Relaxed structures from a DFT study of one Rh atom on free-standing monolayer 1H-WS2 with a vacancy of one W and all its six S neighbours

They can include metastable forms and reference structures, such as a clean host or a free molecule. Learned potentials proposed many of the starting structures, and made any amorphous part.

A slab (RhS48W26, net moment 1 μB), relaxed in r2SCAN+rVV10:
75
Lattice="14.2655 8.2362 0 -14.2655 8.2362 0 0 0 17" pbc="T T F"
S -4.741 4.542 6.947
S 4.74 4.546 6.945
S -9.601 7.348 6.939
S -6.348 7.319 6.946
S -3.154 7.291 6.946
S 3.153 7.293 6.945
S 6.35 7.321 6.946
S 9.608 7.342 6.937
S 11.204 9.947 6.94
S -11.201 9.957 6.938
S -7.94 10.065 6.945
S -4.731 10.08 6.946
S 4.73 10.08 6.946
S 7.939 10.068 6.948
S -6.32 12.822 6.943
S 6.313 12.824 6.945
S -3.09 12.906 6.949
S -1.561 4.418 6.954
S 1.556 4.418 6.954
S -0.001 7.266 6.951
S -1.559 10.099 6.953
S 1.555 10.101 6.952
S 3.079 12.901 6.953
S -0.01 13.067 6.982
Rh -0.021 0.584 8.516
W 1.515 2.546 8.498
W -1.518 2.552 8.501
W -3.152 5.436 8.502
W -0.003 5.391 8.501
W 3.149 5.437 8.5
W -9.558 5.525 8.502
W -6.342 5.48 8.503
W 6.34 5.481 8.502
W 9.548 5.52 8.501
W -11.213 8.138 8.5
W 11.228 8.098 8.497
W -7.952 8.237 8.501
W -4.744 8.232 8.502
W -1.573 8.225 8.502
W 1.572 8.226 8.5
W 4.744 8.232 8.501
W 7.955 8.239 8.501
W -9.547 10.948 8.499
W 9.546 10.944 8.503
W -6.334 10.984 8.5
W -3.139 11.018 8.503
W 3.137 11.017 8.502
W 6.329 10.986 8.503
W -0.005 11.072 8.503
W 1.601 13.933 8.507
W -1.635 13.952 8.51
S -1.56 4.42 10.048
S 1.558 4.416 10.044
S -0.011 13.056 10.031
S -4.74 4.543 10.059
S 4.739 4.547 10.055
S -9.605 7.349 10.062
S -6.349 7.32 10.057
S -3.155 7.291 10.058
S -0.001 7.265 10.051
S 3.153 7.291 10.056
S 6.35 7.321 10.057
S 9.608 7.343 10.063
S 11.21 9.941 10.061
S -11.205 9.957 10.063
S -7.942 10.066 10.056
S -4.733 10.08 10.058
S -1.559 10.096 10.053
S 1.553 10.098 10.052
S 4.729 10.079 10.058
S 7.939 10.066 10.057
S -6.32 12.822 10.059
S 6.312 12.825 10.058
S -3.093 12.903 10.06
S 3.081 12.903 10.055

A slab (RhS48W26, net moment 1 μB), relaxed in r2SCAN+rVV10:
75
Lattice="14.2655 8.2362 0 -14.2655 8.2362 0 0 0 17" pbc="T T F"
S -4.731 4.538 6.943
S 4.73 4.54 6.943
S -7.932 4.58 6.941
S 7.929 4.579 6.941
S -9.586 7.335 6.932
S -6.34 7.316 6.944
S -3.148 7.293 6.944
S 3.148 7.294 6.944
S 6.34 7.317 6.944
S 9.587 7.333 6.931
S -11.199 9.938 6.933
S 11.201 9.936 6.935
S -7.944 10.061 6.946
S -4.732 10.078 6.944
S 4.729 10.081 6.944
S 7.942 10.061 6.946
S -3.117 12.899 6.94
S 3.111 12.904 6.939
S -1.559 4.419 6.951
S 1.559 4.417 6.952
S 0 7.269 6.951
S -1.552 10.111 6.952
S 1.55 10.114 6.952
S -0.004 13.112 6.982
Rh -0.006 0.637 8.499
W 1.535 2.548 8.5
W -1.532 2.551 8.5
W -3.146 5.436 8.5
W 0 5.389 8.5
W 3.146 5.438 8.5
W -9.531 5.516 8.5
W -6.329 5.476 8.5
W 6.328 5.476 8.5
W 9.527 5.514 8.5
W -11.192 8.097 8.5
W 11.195 8.087 8.5
W -7.945 8.233 8.5
W -4.739 8.23 8.5
W -1.571 8.232 8.5
W 1.572 8.234 8.5
W 4.738 8.233 8.5
W 7.945 8.233 8.5
W -9.551 10.94 8.5
W 9.55 10.938 8.5
W -6.337 10.98 8.5
W -3.141 11.02 8.5
W 3.138 11.025 8.5
W 6.336 10.981 8.5
W -0.002 11.097 8.5
W -1.689 13.943 8.5
W 1.682 13.949 8.5
S -1.559 4.419 10.049
S 1.559 4.417 10.047
S 0 7.269 10.048
S -1.552 10.111 10.048
S 1.55 10.114 10.048
S -0.004 13.112 10.019
S -4.731 4.538 10.057
S 4.73 4.54 10.057
S -7.932 4.58 10.059
S 7.929 4.579 10.06
S -9.586 7.335 10.068
S -6.34 7.316 10.056
S -3.148 7.292 10.055
S 3.148 7.294 10.056
S 6.34 7.318 10.056
S 9.587 7.333 10.069
S -11.2 9.938 10.067
S 11.201 9.936 10.064
S -7.944 10.061 10.055
S -4.732 10.078 10.056
S 4.729 10.081 10.056
S 7.942 10.061 10.054
S -3.117 12.899 10.06
S 3.111 12.904 10.061
